Relaxed structures from a DFT study of Mn on Si's site in Si3N4 (P63/m)

They can include metastable forms and reference structures, such as a clean host or a free molecule. Learned potentials proposed many of the starting structures, and made any amorphous part.

A periodic cell (MnN96Si71, net moment 3 μB), relaxed in HSE06:
168
Lattice="0 -13.173 0 11.4082 -6.5865 0 -3.8027 6.5865 11.6245" pbc="T T T"
N 5.217 -12.969 0.731
N 1.373 -11.205 0.725
N 8.982 -11.21 0.729
Si -0.21 -10.492 0.731
Si 7.396 -10.504 0.727
N 0.011 -8.779 0.724
N 4.826 -8.769 0.715
N 7.607 -8.787 0.725
Si 1.6 -8.105 0.718
Si 9.2 -8.116 0.731
Si 6.227 -7.747 0.721
N 1.413 -6.38 0.722
N 9.033 -6.39 0.731
N 5.178 -4.616 0.724
Si 3.594 -3.912 0.726
N 1.023 -2.176 0.729
N 3.81 -2.196 0.729
Si 2.426 -1.155 0.729
Si 5.4 -14.692 0.752
Si 10.042 -14.321 0.755
N 8.662 -15.341 0.875
N 10.393 -17.588 2.18
Si 7.813 -15.857 2.244
N 6.226 -15.152 2.204
N 2.396 -13.379 2.181
N 10.026 -13.362 2.2
Si 5.184 -12.019 2.184
Si 2.21 -11.654 2.178
Si 9.823 -11.644 2.186
N 3.802 -10.98 2.173
N 6.588 -11 2.181
Si 4.014 -9.264 2.163
N 2.431 -8.557 2.17
N 10.034 -8.563 2.183
N 6.198 -6.794 2.169
Si 1.381 -5.431 2.176
Si 8.99 -5.435 2.182
Si 6.015 -5.069 2.178
N 0.005 -4.385 2.178
N 2.785 -4.41 2.177
N 7.606 -4.4 2.201
Si 0.215 -2.672 2.182
Si 5.39 -14.694 3.649
Si 10.025 -14.326 3.646
N 5.211 -12.969 3.637
N 1.373 -11.204 3.63
N 8.982 -11.198 3.637
Si -0.212 -10.498 3.633
Si 7.395 -10.499 3.634
N -0.004 -8.782 3.628
N 4.824 -8.762 3.608
N 7.605 -8.783 3.63
Si 1.587 -8.107 3.619
Si 9.198 -8.109 3.635
Si 6.226 -7.741 3.621
N 1.412 -6.381 3.626
N 9.019 -6.384 3.635
N 5.176 -4.618 3.629
Si 3.592 -3.913 3.631
N 1.019 -2.171 3.634
N 3.799 -2.196 3.638
Si 2.422 -1.153 3.635
N 8.621 -15.344 3.686
Si 5.182 -12.018 5.088
Si 2.21 -11.652 5.083
N 3.801 -10.978 5.073
N 6.588 -11.001 5.085
Si 4.01 -9.261 5.05
N 2.422 -8.561 5.066
N -1.405 -6.787 5.097
N 6.2 -6.789 5.07
Si 1.381 -5.432 5.079
Si 8.986 -5.433 5.087
Si -1.59 -5.064 5.089
Si 6.014 -5.066 5.082
N 0.001 -4.39 5.082
N 2.784 -4.412 5.083
N 7.605 -4.391 5.099
Si 0.211 -2.674 5.084
Si 7.813 -2.674 5.119
N -1.375 -1.973 5.087
N 6.225 -1.975 5.101
N 2.394 -0.204 5.087
N -1.019 2.174 5.085
N 5.214 -12.97 6.54
N 1.373 -11.205 6.536
N 8.981 -11.201 6.542
Si -0.212 -10.499 6.537
Si 7.395 -10.498 6.537
N -0.004 -8.783 6.533
N 4.82 -8.758 6.484
N 7.605 -8.783 6.535
Si 1.587 -8.108 6.518
Si 9.197 -8.107 6.538
Si -1.381 -7.738 6.546
Si 6.224 -7.74 6.521
N 1.409 -6.382 6.53
N 9.019 -6.382 6.539
N 5.177 -4.614 6.534
Si 3.591 -3.912 6.536
N 1.02 -2.176 6.536
N 3.8 -2.196 6.543
Si 5.391 -1.522 6.548
Si 2.421 -1.155 6.538
N 8.624 -15.342 6.562
Si 4.011 -9.27 7.926
Si 5.187 -12.02 7.992
N 3.803 -10.986 7.97
N 6.591 -11.001 7.99
N 2.423 -8.565 7.964
N -1.405 -6.791 8
N 6.224 -6.777 7.967
Si 1.382 -5.432 7.984
Si -1.592 -5.067 7.994
Si 6.019 -5.059 7.984
N 0 -4.393 7.988
N 2.784 -4.413 7.988
N 7.61 -4.385 7.998
Si 0.213 -2.678 7.986
Si 7.819 -2.672 8.007
N -1.37 -1.97 7.988
N 6.23 -1.977 7.998
N 2.392 -0.208 7.992
Si -2.422 1.155 7.99
Si 2.212 1.517 7.988
N -1.018 2.176 7.991
N 4.86 -8.754 9.294
Si 7.396 -10.491 9.44
N 0.007 -8.783 9.442
N 7.618 -8.779 9.441
Si 1.597 -8.105 9.416
Si 6.24 -7.735 9.413
N 1.415 -6.382 9.437
N -2.429 -4.618 9.447
N 5.178 -4.624 9.442
Si 3.593 -3.918 9.443
N 1.023 -2.183 9.438
N 3.804 -2.2 9.447
Si -2.201 -1.519 9.441
Si 5.396 -1.529 9.449
Si 2.423 -1.16 9.44
N -2.39 0.206 9.443
N 5.23 0.197 9.444
N 1.376 1.97 9.441
Si -0.209 2.674 9.442
Si -1.376 -7.741 9.45
N -2.779 4.411 9.457
Si 5.206 -12.037 10.899
N 3.809 -11.033 10.898
N 6.58 -10.977 10.897
Mn 4.079 -9.229 10.897
N 2.422 -8.53 10.896
N -1.403 -6.792 10.902
N 6.173 -6.813 10.896
Si 1.383 -5.439 10.896
Si -1.591 -5.068 10.898
Si 6.009 -5.08 10.897
N 0.003 -4.397 10.894
N 2.787 -4.419 10.897
N 7.603 -4.4 10.899
Si 0.216 -2.681 10.889
Si 7.818 -2.683 10.905
N -1.366 -1.97 10.892
N 6.232 -1.979 10.902
N 2.387 -0.212 10.893
Si -2.419 1.155 10.895
Si 2.203 1.514 10.895
N -1.017 2.179 10.896

A periodic cell (MnN96Si71, charge -1, net moment 4 μB), relaxed in HSE06:
168
Lattice="0 -13.173 0 11.4082 -6.5865 0 -3.8027 6.5865 11.6245" pbc="T T T"
N 4.938 -8.745 0.551
N 8.608 -15.338 0.738
Si 5.393 -14.706 0.727
Si 10.017 -14.328 0.728
N 5.235 -12.986 0.72
N 1.355 -11.223 0.721
N 8.981 -11.204 0.729
Si -0.219 -10.5 0.72
Si 7.392 -10.487 0.726
N -0.03 -8.788 0.692
N 7.651 -8.781 0.727
Si 1.571 -8.121 0.72
Si 9.226 -8.104 0.726
Si 6.266 -7.738 0.692
N 1.395 -6.386 0.716
N 9.03 -6.379 0.725
N 5.181 -4.63 0.724
Si 3.595 -3.928 0.726
N 1.03 -2.203 0.714
N 3.802 -2.21 0.727
Si 2.42 -1.17 0.721
N 10.383 -17.577 2.179
Si 7.808 -15.853 2.185
N 6.221 -15.16 2.183
N 2.353 -13.416 2.176
N 9.996 -13.382 2.183
Si 5.19 -12.045 2.181
Si 2.186 -11.684 2.178
Si 9.815 -11.656 2.181
N 3.775 -11.105 2.181
N 6.584 -11 2.179
Mn 4.048 -9.281 2.18
N 2.303 -8.564 2.179
N 10.07 -8.544 2.175
N 6.223 -6.806 2.178
Si 1.379 -5.453 2.179
Si 8.988 -5.432 2.178
Si 6.018 -5.09 2.179
N 0.002 -4.402 2.176
N 2.787 -4.431 2.18
N 7.605 -4.396 2.181
Si 0.227 -2.691 2.173
N 8.609 -15.338 3.634
Si 5.394 -14.707 3.639
Si 10.017 -14.328 3.639
N 5.236 -12.986 3.642
N 1.355 -11.223 3.635
N 8.98 -11.204 3.631
Si -0.219 -10.5 3.637
Si 7.391 -10.487 3.632
N 7.65 -8.781 3.626
Si 1.571 -8.12 3.637
Si 9.225 -8.104 3.625
N 1.395 -6.386 3.642
N 9.03 -6.379 3.631
N 5.182 -4.629 3.635
Si 3.595 -3.928 3.633
N 1.03 -2.203 3.631
N 3.803 -2.21 3.635
Si 2.421 -1.171 3.63
N -0.03 -8.788 3.669
Si 6.266 -7.738 3.665
N 4.938 -8.746 3.808
Si 5.186 -12.018 5.084
Si 2.218 -11.65 5.078
N 3.808 -10.976 5.105
N 6.6 -11.013 5.088
Si 4.033 -9.246 5.119
N 2.421 -8.567 5.096
N -1.418 -6.79 5.091
N 6.264 -6.763 5.114
Si 1.378 -5.439 5.089
Si 8.985 -5.434 5.086
Si -1.596 -5.066 5.086
Si 6.028 -5.059 5.093
N -0.002 -4.397 5.089
N 2.786 -4.422 5.088
N 7.615 -4.38 5.085
Si 0.215 -2.685 5.078
Si 7.818 -2.669 5.089
N -1.361 -1.966 5.083
N 6.227 -1.983 5.094
N 2.399 -0.208 5.075
N -1.023 2.173 5.092
N 8.624 -15.342 6.54
N 5.214 -12.97 6.54
N 1.375 -11.207 6.535
N 8.982 -11.2 6.541
Si -0.21 -10.5 6.539
Si 7.394 -10.5 6.537
N 7.603 -8.784 6.533
Si 1.594 -8.113 6.543
Si 9.194 -8.11 6.529
Si -1.377 -7.739 6.542
Si 6.223 -7.737 6.546
N 1.407 -6.386 6.544
N 9.021 -6.383 6.537
N 5.181 -4.612 6.543
Si 3.593 -3.915 6.539
N 1.025 -2.178 6.52
N 3.802 -2.199 6.538
Si 5.393 -1.522 6.542
Si 2.425 -1.154 6.529
N -0.002 -8.784 6.552
N 4.815 -8.746 6.593
Si 5.184 -12.019 7.991
N 3.805 -10.976 8.006
N 6.588 -11.001 7.99
Si 4.011 -9.257 8.019
N 2.42 -8.563 8.004
N -1.408 -6.789 7.994
N 6.205 -6.787 8.003
Si 1.38 -5.434 7.994
Si -1.59 -5.063 7.993
Si 6.018 -5.065 7.995
N 0.002 -4.39 7.982
N 2.787 -4.418 7.992
N 7.61 -4.39 7.987
Si 0.21 -2.672 7.966
Si 7.819 -2.675 7.989
N -1.38 -1.977 7.978
N 6.232 -1.972 7.993
N 2.403 -0.202 7.977
Si -2.42 1.151 7.989
Si 2.214 1.521 7.987
N -1.017 2.172 7.992
Si 7.395 -10.5 9.443
N 7.603 -8.784 9.434
Si -1.379 -7.739 9.446
N 1.409 -6.384 9.447
N -2.428 -4.62 9.445
N 5.182 -4.611 9.445
Si 3.593 -3.914 9.445
N 1.014 -2.16 9.392
N 3.804 -2.198 9.441
Si -2.209 -1.528 9.439
Si 5.395 -1.522 9.446
Si 2.423 -1.151 9.434
N -2.393 0.201 9.438
N 5.219 0.203 9.442
N 1.376 1.971 9.44
Si -0.21 2.672 9.445
N -2.778 4.408 9.439
N -0.004 -8.784 9.45
N 4.82 -8.753 9.465
Si 1.587 -8.109 9.45
Si 6.227 -7.739 9.451
Si 5.181 -12.02 10.894
N 3.811 -10.966 10.904
N 6.582 -11.001 10.89
Si 4.013 -9.256 10.909
N 2.421 -8.571 10.899
N -1.407 -6.795 10.9
N 6.189 -6.789 10.902
Si 1.383 -5.43 10.902
Si -1.585 -5.062 10.902
Si 6.011 -5.066 10.9
N 0.005 -4.389 10.881
N 2.798 -4.427 10.895
N 7.605 -4.397 10.886
Si 0.231 -2.659 10.866
Si 7.822 -2.685 10.888
N -1.382 -1.981 10.886
N 6.247 -1.965 10.891
N 2.463 -0.177 10.866
Si -2.424 1.147 10.894
Si 2.224 1.527 10.89
N -1.017 2.166 10.895
